Relaxed crystal structures

Ni27Cu5Ge31B2 (Pm), relaxed in r2SCAN:
{"group": "Pm", "cell": {"a": 10.412, "b": 7.118, "c": 11.726, "beta": 90.06}, "sites": [["Ni", "1a", 0.007, 0, 0.105], ["Ni", "1a", 0.5092, 0, 0.0954], ["Ni", "1a", 0.0079, 0, 0.5921], ["Cu", "1a", 0.5043, 0, 0.5856], ["Ni", "1a", 0.2401, 0, 0.1642], ["Cu", "1a", 0.7606, 0, 0.1497], ["Ni", "1a", 0.2582, 0, 0.6414], ["Ni", "1a", 0.7561, 0, 0.6428], ["Ni", "1b", 0.0072, 0.5, 0.087], ["Cu", "1b", 0.5086, 0.5, 0.0921], ["Ni", "1b", 0.0077, 0.5, 0.5953], ["Ni", "1b", 0.5056, 0.5, 0.597], ["Ni", "1b", 0.2632, 0.5, 0.1392], ["Ni", "1b", 0.755, 0.5, 0.141], ["Cu", "1b", 0.2567, 0.5, 0.6426], ["Cu", "1b", 0.7583, 0.5, 0.6512], ["Ni", "2c", 0.2464, 0.2542, 0.3372], ["Ni", "2c", 0.7525, 0.2479, 0.344], ["Ni", "2c", 0.251, 0.2446, 0.8467], ["Ni", "2c", 0.753, 0.2475, 0.8421], ["Ni", "2c", 0.4997, 0.2522, 0.3938], ["Ni", "2c", 1.0027, 0.266, 0.3927], ["Ni", "2c", 0.4998, 0.244, 0.8954], ["Ni", "2c", 1.0032, 0.2507, 0.896], ["B", "2c", 0.091, 0.1134, 0.269], ["Ge", "1a", 0.5994, 0, 0.2939], ["Ge", "1a", 0.103, 0, 0.7878], ["Ge", "1a", 0.6035, 0, 0.7885], ["Ge", "1a", 0.3438, 0, 0.4389], ["Ge", "1a", 0.8592, 0, 0.4465], ["Ge", "1a", 0.3481, 0, 0.9582], ["Ge", "1a", 0.8582, 0, 0.9493], ["Ge", "1b", 0.1038, 0.5, 0.2788], ["Ge", "1b", 0.6054, 0.5, 0.2917], ["Ge", "1b", 0.1023, 0.5, 0.7919], ["Ge", "1b", 0.5978, 0.5, 0.7955], ["Ge", "1b", 0.3532, 0.5, 0.4465], ["Ge", "1b", 0.8495, 0.5, 0.45], ["Ge", "1b", 0.3511, 0.5, 0.9439], ["Ge", "1b", 0.8514, 0.5, 0.9459], ["Ge", "2c", 0.1576, 0.2478, 0.0412], ["Ge", "2c", 0.6599, 0.2467, 0.0335], ["Ge", "2c", 0.1558, 0.244, 0.5342], ["Ge", "2c", 0.6586, 0.2512, 0.5351], ["Ge", "2c", 0.4061, 0.2427, 0.2009], ["Ge", "2c", 0.9092, 0.26, 0.2006], ["Ge", "2c", 0.4067, 0.2475, 0.7033], ["Ge", "2c", 0.912, 0.2437, 0.7012]]}

NiPtGeSi (Pmn21), relaxed in r2SCAN:
{"group": "Pmn2_1", "cell": {"a": 3.548, "b": 5.451, "c": 5.913}, "sites": [["Ni", "2a", 0, 0.7562, 0.192], ["Pt", "2a", 0, 0.2398, 0.3099], ["Si", "2a", 0, 0.9333, 0.5843], ["Ge", "2a", 0, 0.4275, 0.9095]]}

Ni26Pt6Ge30BSb (Pm), relaxed in r2SCAN:
{"group": "Pm", "cell": {"a": 10.761, "b": 6.975, "c": 11.846, "beta": 89.7}, "sites": [["Pt", "1a", 0.004, 0, 0.108], ["Ni", "1a", 0.5128, 0, 0.1129], ["Ni", "1a", 0.0132, 0, 0.6178], ["Ni", "1a", 0.5178, 0, 0.6208], ["Pt", "1a", 0.2527, 0, 0.1802], ["Ni", "1a", 0.7584, 0, 0.1684], ["Ni", "1a", 0.269, 0, 0.6749], ["Ni", "1a", 0.7614, 0, 0.6731], ["Ni", "1b", 0.0162, 0.5, 0.1195], ["Ni", "1b", 0.5159, 0.5, 0.1127], ["Ni", "1b", 0.0131, 0.5, 0.6194], ["Ni", "1b", 0.5167, 0.5, 0.6206], ["Ni", "1b", 0.2669, 0.5, 0.1679], ["Ni", "1b", 0.7599, 0.5, 0.1708], ["Ni", "1b", 0.2666, 0.5, 0.6754], ["Ni", "1b", 0.7633, 0.5, 0.6729], ["Pt", "2c", 0.2652, 0.2494, 0.3677], ["Ni", "2c", 0.7576, 0.2564, 0.3674], ["Ni", "2c", 0.2615, 0.2519, 0.8651], ["Ni", "2c", 0.7536, 0.2437, 0.8586], ["Ni", "2c", 0.5146, 0.2479, 0.4228], ["Pt", "2c", 1.0139, 0.2169, 0.4158], ["Ni", "2c", 0.5088, 0.2518, 0.9209], ["Ni", "2c", 0.0144, 0.2434, 0.9151], ["B", "1a", 0.1272, 0, 0.3218], ["Ge", "1a", 0.6118, 0, 0.3121], ["Ge", "1a", 0.111, 0, 0.8083], ["Ge", "1a", 0.6028, 0, 0.8112], ["Ge", "1a", 0.366, 0, 0.4867], ["Ge", "1a", 0.8413, 0, 0.4833], ["Ge", "1a", 0.3597, 0, 0.9715], ["Ge", "1a", 0.8494, 0, 0.9635], ["Ge", "1b", 0.1027, 0.5, 0.304], ["Ge", "1b", 0.6087, 0.5, 0.3132], ["Ge", "1b", 0.1087, 0.5, 0.8107], ["Ge", "1b", 0.6064, 0.5, 0.8108], ["Ge", "1b", 0.3657, 0.5, 0.4856], ["Ge", "1b", 0.8583, 0.5, 0.4808], ["Ge", "1b", 0.3599, 0.5, 0.9753], ["Sb", "1b", 0.858, 0.5, 0.9706], ["Ge", "2c", 0.168, 0.2591, 0.055], ["Ge", "2c", 0.6613, 0.2464, 0.0601], ["Ge", "2c", 0.167, 0.2499, 0.5738], ["Ge", "2c", 0.6645, 0.2527, 0.5645], ["Ge", "2c", 0.4272, 0.2532, 0.2229], ["Ge", "2c", 0.9081, 0.2528, 0.2242], ["Ge", "2c", 0.4181, 0.251, 0.7282], ["Ge", "2c", 0.9148, 0.2484, 0.7248]]}

Ni26Pt5AuGe31B (Pm), relaxed in r2SCAN:
{"group": "Pm", "cell": {"a": 10.754, "b": 6.962, "c": 11.811, "beta": 89.74}, "sites": [["Au", "1a", 0.0046, 0, 0.1068], ["Ni", "1a", 0.5155, 0, 0.1111], ["Ni", "1a", 0.0123, 0, 0.6193], ["Ni", "1a", 0.5186, 0, 0.621], ["Pt", "1a", 0.2515, 0, 0.1784], ["Ni", "1a", 0.7595, 0, 0.1684], ["Ni", "1a", 0.2669, 0, 0.6766], ["Ni", "1a", 0.763, 0, 0.6737], ["Ni", "1b", 0.0092, 0.5, 0.1115], ["Ni", "1b", 0.5177, 0.5, 0.1119], ["Ni", "1b", 0.014, 0.5, 0.6178], ["Ni", "1b", 0.5166, 0.5, 0.6211], ["Ni", "1b", 0.2694, 0.5, 0.1689], ["Ni", "1b", 0.7588, 0.5, 0.1673], ["Ni", "1b", 0.2666, 0.5, 0.676], ["Ni", "1b", 0.7633, 0.5, 0.6738], ["Pt", "2c", 0.2656, 0.2499, 0.3664], ["Ni", "2c", 0.7562, 0.2552, 0.3685], ["Ni", "2c", 0.2605, 0.2511, 0.8642], ["Ni", "2c", 0.7571, 0.2575, 0.8617], ["Ni", "2c", 0.5145, 0.2487, 0.4231], ["Pt", "2c", 0.014, 0.2169, 0.4143], ["Ni", "2c", 0.51, 0.2491, 0.9212], ["Ni", "2c", 0.0092, 0.2535, 0.9179], ["B", "1a", 0.1328, 0, 0.3262], ["Ge", "1a", 0.6109, 0, 0.3115], ["Ge", "1a", 0.1074, 0, 0.8122], ["Ge", "1a", 0.6075, 0, 0.8123], ["Ge", "1a", 0.3658, 0, 0.4872], ["Ge", "1a", 0.8421, 0, 0.4837], ["Ge", "1a", 0.3593, 0, 0.9713], ["Ge", "1a", 0.8464, 0, 0.9572], ["Ge", "1b", 0.1018, 0.5, 0.3], ["Ge", "1b", 0.6087, 0.5, 0.3122], ["Ge", "1b", 0.107, 0.5, 0.8103], ["Ge", "1b", 0.6058, 0.5, 0.8119], ["Ge", "1b", 0.3654, 0.5, 0.4862], ["Ge", "1b", 0.8578, 0.5, 0.4806], ["Ge", "1b", 0.3621, 0.5, 0.9736], ["Ge", "1b", 0.8564, 0.5, 0.9721], ["Ge", "2c", 0.1698, 0.2671, 0.0531], ["Ge", "2c", 0.6665, 0.2489, 0.0571], ["Ge", "2c", 0.1665, 0.2494, 0.5738], ["Ge", "2c", 0.6648, 0.2527, 0.5652], ["Ge", "2c", 0.4286, 0.2518, 0.2215], ["Ge", "2c", 0.904, 0.2605, 0.2241], ["Ge", "2c", 0.4185, 0.2498, 0.7287], ["Ge", "2c", 0.9153, 0.2513, 0.726]]}

Ni26Pt5AuSnGe30B (Pm), relaxed in r2SCAN:
{"group": "Pm", "cell": {"a": 10.812, "b": 6.971, "c": 11.832, "beta": 89.79}, "sites": [["Au", "1a", 0.0033, 0, 0.1076], ["Ni", "1a", 0.516, 0, 0.1097], ["Ni", "1a", 0.0193, 0, 0.6237], ["Ni", "1a", 0.5167, 0, 0.6232], ["Pt", "1a", 0.25, 0, 0.1784], ["Ni", "1a", 0.7596, 0, 0.1668], ["Ni", "1a", 0.2675, 0, 0.6771], ["Ni", "1a", 0.7587, 0, 0.6801], ["Ni", "1b", 0.0095, 0.5, 0.1104], ["Ni", "1b", 0.5169, 0.5, 0.1106], ["Ni", "1b", 0.0144, 0.5, 0.6178], ["Ni", "1b", 0.5146, 0.5, 0.6233], ["Ni", "1b", 0.2707, 0.5, 0.1675], ["Ni", "1b", 0.7578, 0.5, 0.1672], ["Ni", "1b", 0.2667, 0.5, 0.6768], ["Ni", "1b", 0.7631, 0.5, 0.6748], ["Pt", "2c", 0.2692, 0.2491, 0.3664], ["Ni", "2c", 0.7517, 0.2762, 0.3637], ["Ni", "2c", 0.2599, 0.2512, 0.8649], ["Ni", "2c", 0.7571, 0.2569, 0.8616], ["Ni", "2c", 0.5138, 0.2461, 0.422], ["Pt", "2c", 0.0209, 0.2241, 0.4122], ["Ni", "2c", 0.5093, 0.2504, 0.9225], ["Ni", "2c", 0.0092, 0.2538, 0.9182], ["B", "1a", 0.1333, 0, 0.3263], ["Ge", "1a", 0.6134, 0, 0.3105], ["Ge", "1a", 0.1084, 0, 0.8139], ["Ge", "1a", 0.6045, 0, 0.8153], ["Ge", "1a", 0.3665, 0, 0.4879], ["Sn", "1a", 0.8394, 0, 0.4799], ["Ge", "1a", 0.359, 0, 0.9715], ["Ge", "1a", 0.8471, 0, 0.9567], ["Ge", "1b", 0.1055, 0.5, 0.2969], ["Ge", "1b", 0.5999, 0.5, 0.3076], ["Ge", "1b", 0.1068, 0.5, 0.8104], ["Ge", "1b", 0.606, 0.5, 0.8132], ["Ge", "1b", 0.3664, 0.5, 0.4861], ["Ge", "1b", 0.859, 0.5, 0.4821], ["Ge", "1b", 0.3607, 0.5, 0.9735], ["Ge", "1b", 0.856, 0.5, 0.9721], ["Ge", "2c", 0.169, 0.2667, 0.0533], ["Ge", "2c", 0.6669, 0.2493, 0.0565], ["Ge", "2c", 0.1682, 0.2505, 0.5744], ["Ge", "2c", 0.6603, 0.2559, 0.5677], ["Ge", "2c", 0.4278, 0.2497, 0.2192], ["Ge", "2c", 0.9042, 0.2626, 0.2244], ["Ge", "2c", 0.4176, 0.2499, 0.7305], ["Ge", "2c", 0.9152, 0.2503, 0.7264]]}

Ni26IrPt4AuGe30BSb (Pm), relaxed in r2SCAN:
{"group": "Pm", "cell": {"a": 10.759, "b": 6.984, "c": 11.854, "beta": 89.74}, "sites": [["Au", "1a", 0.0056, 0, 0.1099], ["Ni", "1a", 0.514, 0, 0.112], ["Ni", "1a", 0.0135, 0, 0.6181], ["Ni", "1a", 0.5177, 0, 0.6207], ["Ir", "1a", 0.2543, 0, 0.1782], ["Ni", "1a", 0.7598, 0, 0.1679], ["Ni", "1a", 0.2685, 0, 0.6746], ["Ni", "1a", 0.7617, 0, 0.6733], ["Ni", "1b", 0.0177, 0.5, 0.1193], ["Ni", "1b", 0.5151, 0.5, 0.1142], ["Ni", "1b", 0.0137, 0.5, 0.6199], ["Ni", "1b", 0.5164, 0.5, 0.6207], ["Ni", "1b", 0.2686, 0.5, 0.1692], ["Ni", "1b", 0.7561, 0.5, 0.1699], ["Ni", "1b", 0.2666, 0.5, 0.6752], ["Ni", "1b", 0.763, 0.5, 0.6732], ["Pt", "2c", 0.2654, 0.2501, 0.3679], ["Ni", "2c", 0.7555, 0.2575, 0.3694], ["Ni", "2c", 0.2617, 0.2524, 0.8644], ["Ni", "2c", 0.7532, 0.2462, 0.8578], ["Ni", "2c", 0.5145, 0.2469, 0.4228], ["Pt", "2c", 0.0138, 0.2145, 0.4145], ["Ni", "2c", 0.5083, 0.2504, 0.9202], ["Ni", "2c", 0.0161, 0.2437, 0.9161], ["B", "1a", 0.1333, 0, 0.3185], ["Ge", "1a", 0.6124, 0, 0.312], ["Ge", "1a", 0.1114, 0, 0.8086], ["Ge", "1a", 0.6031, 0, 0.8108], ["Ge", "1a", 0.3657, 0, 0.4865], ["Ge", "1a", 0.8414, 0, 0.4836], ["Ge", "1a", 0.3576, 0, 0.9729], ["Ge", "1a", 0.8477, 0, 0.9595], ["Ge", "1b", 0.1031, 0.5, 0.3045], ["Ge", "1b", 0.606, 0.5, 0.3132], ["Ge", "1b", 0.1089, 0.5, 0.8104], ["Ge", "1b", 0.6054, 0.5, 0.8108], ["Ge", "1b", 0.366, 0.5, 0.4854], ["Ge", "1b", 0.8595, 0.5, 0.4811], ["Ge", "1b", 0.3614, 0.5, 0.9745], ["Sb", "1b", 0.859, 0.5, 0.9708], ["Ge", "2c", 0.1733, 0.2617, 0.0555], ["Ge", "2c", 0.6612, 0.2459, 0.0593], ["Ge", "2c", 0.1668, 0.25, 0.573], ["Ge", "2c", 0.6641, 0.2528, 0.5651], ["Ge", "2c", 0.4247, 0.2487, 0.2211], ["Ge", "2c", 0.9038, 0.2611, 0.2263], ["Ge", "2c", 0.4177, 0.2508, 0.7275], ["Ge", "2c", 0.9152, 0.2485, 0.7248]]}

Ni34PdPt4AuSnGe38B (Cm), relaxed in r2SCAN:
{"group": "Cm", "cell": {"a": 24.491, "b": 6.963, "c": 12.977, "beta": 94.14}, "sites": [["Au", "2a", 0.9806, 0, 0.0703], ["Ni", "2a", 0.0839, 0, 0.6848], ["Ni", "2a", 0.182, 0, 0.2786], ["Ni", "2a", 0.2807, 0, 0.8766], ["Ni", "2a", 0.3793, 0, 0.4798], ["Ni", "2a", 0.4828, 0, 0.0814], ["Ni", "2a", 0.5829, 0, 0.6836], ["Ni", "2a", 0.6833, 0, 0.2789], ["Ni", "2a", 0.781, 0, 0.8766], ["Ni", "2a", 0.8787, 0, 0.4777], ["Pd", "2a", 0.0649, 0, 0.2259], ["Ni", "2a", 0.1725, 0, 0.824], ["Ni", "2a", 0.2694, 0, 0.4228], ["Ni", "2a", 0.3664, 0, 0.0183], ["Ni", "2a", 0.4692, 0, 0.6271], ["Ni", "2a", 0.5729, 0, 0.2244], ["Ni", "2a", 0.6712, 0, 0.8241], ["Ni", "2a", 0.769, 0, 0.4216], ["Ni", "2a", 0.869, 0, 0.0174], ["Ni", "2a", 0.9695, 0, 0.6268], ["B", "2a", 0.9855, 0, 0.2979], ["Ge", "2a", 0.0838, 0, 0.8742], ["Ge", "2a", 0.1802, 0, 0.4752], ["Ge", "2a", 0.2778, 0, 0.0693], ["Ge", "2a", 0.3776, 0, 0.6707], ["Ge", "2a", 0.4797, 0, 0.2643], ["Ge", "2a", 0.5815, 0, 0.8734], ["Ge", "2a", 0.6804, 0, 0.4763], ["Ge", "2a", 0.7807, 0, 0.0717], ["Ge", "2a", 0.8763, 0, 0.6658], ["Ge", "2a", 0.0474, 0, 0.518], ["Ge", "2a", 0.1494, 0, 0.1034], ["Ge", "2a", 0.2467, 0, 0.7038], ["Ge", "2a", 0.3457, 0, 0.306], ["Sn", "2a", 0.4481, 0, 0.8972], ["Ge", "2a", 0.5472, 0, 0.5158], ["Ge", "2a", 0.6499, 0, 0.1057], ["Ge", "2a", 0.7466, 0, 0.7039], ["Ge", "2a", 0.8386, 0, 0.3003], ["Ge", "2a", 0.946, 0, 0.886], ["Pt", "4b", 0.0312, 0.2466, 0.3799], ["Ni", "4b", 0.1318, 0.2523, 0.9781], ["Ni", "4b", 0.2294, 0.2493, 0.5783], ["Ni", "4b", 0.3275, 0.2427, 0.1744], ["Ni", "4b", 0.428, 0.2577, 0.7637], ["Pt", "4b", 0.9206, 0.2186, 0.318], ["Ni", "4b", 0.0229, 0.2422, 0.9199], ["Ni", "4b", 0.12, 0.2503, 0.5266], ["Ni", "4b", 0.2192, 0.2514, 0.1205], ["Ni", "4b", 0.3171, 0.2496, 0.7183], ["Ge", "4b", 0.0573, 0.265, 0.0929], ["Ge", "4b", 0.1541, 0.2506, 0.6985], ["Ge", "4b", 0.2521, 0.2467, 0.2949], ["Ge", "4b", 0.3514, 0.2526, 0.8907], ["Ge", "4b", 0.4497, 0.2504, 0.5062], ["Ge", "4b", 0.916, 0.2615, 0.1208], ["Ge", "4b", 0.021, 0.2492, 0.7296], ["Ge", "4b", 0.1256, 0.2535, 0.3315], ["Ge", "4b", 0.2211, 0.2515, 0.9268], ["Ge", "4b", 0.3181, 0.25, 0.5253]]}

Ni26Pt5AuGe29Si2B (Pm), relaxed in r2SCAN:
{"group": "Pm", "cell": {"a": 10.743, "b": 6.944, "c": 11.781, "beta": 89.7}, "sites": [["Pt", "1a", 0.0046, 0, 0.1068], ["Ni", "1a", 0.5092, 0, 0.1102], ["Ni", "1a", 0.0118, 0, 0.6203], ["Ni", "1a", 0.5189, 0, 0.6219], ["Au", "1a", 0.2525, 0, 0.1822], ["Ni", "1a", 0.7567, 0, 0.1707], ["Ni", "1a", 0.267, 0, 0.6788], ["Ni", "1a", 0.7627, 0, 0.6748], ["Ni", "1b", 0.0075, 0.5, 0.1118], ["Ni", "1b", 0.5187, 0.5, 0.1113], ["Ni", "1b", 0.0136, 0.5, 0.6181], ["Ni", "1b", 0.5122, 0.5, 0.6173], ["Ni", "1b", 0.2676, 0.5, 0.1688], ["Ni", "1b", 0.7616, 0.5, 0.1686], ["Ni", "1b", 0.2689, 0.5, 0.6745], ["Ni", "1b", 0.7619, 0.5, 0.6755], ["Pt", "2c", 0.2676, 0.2562, 0.3707], ["Ni", "2c", 0.7574, 0.2525, 0.3677], ["Ni", "2c", 0.2632, 0.243, 0.8675], ["Ni", "2c", 0.7557, 0.2549, 0.8631], ["Ni", "2c", 0.5122, 0.2575, 0.4265], ["Pt", "2c", 0.0147, 0.2212, 0.4171], ["Ni", "2c", 0.507, 0.2443, 0.9237], ["Ni", "2c", 0.0071, 0.2554, 0.9178], ["B", "1a", 0.1211, 0, 0.3296], ["Ge", "1a", 0.608, 0, 0.3145], ["Ge", "1a", 0.106, 0, 0.8137], ["Ge", "1a", 0.6068, 0, 0.8134], ["Ge", "1a", 0.3661, 0, 0.4883], ["Ge", "1a", 0.8423, 0, 0.4847], ["Si", "1a", 0.3613, 0, 0.9708], ["Ge", "1a", 0.8484, 0, 0.9628], ["Ge", "1b", 0.1006, 0.5, 0.2997], ["Ge", "1b", 0.6122, 0.5, 0.3136], ["Ge", "1b", 0.1097, 0.5, 0.8114], ["Ge", "1b", 0.6038, 0.5, 0.8132], ["Si", "1b", 0.3616, 0.5, 0.4878], ["Ge", "1b", 0.8555, 0.5, 0.4819], ["Ge", "1b", 0.3612, 0.5, 0.9747], ["Ge", "1b", 0.8536, 0.5, 0.9728], ["Ge", "2c", 0.165, 0.2658, 0.0519], ["Ge", "2c", 0.6654, 0.2481, 0.0586], ["Ge", "2c", 0.1674, 0.2496, 0.5761], ["Ge", "2c", 0.6648, 0.2534, 0.5658], ["Ge", "2c", 0.4319, 0.2587, 0.225], ["Ge", "2c", 0.9076, 0.2524, 0.2229], ["Ge", "2c", 0.419, 0.2495, 0.7293], ["Ge", "2c", 0.9147, 0.252, 0.7273]]}
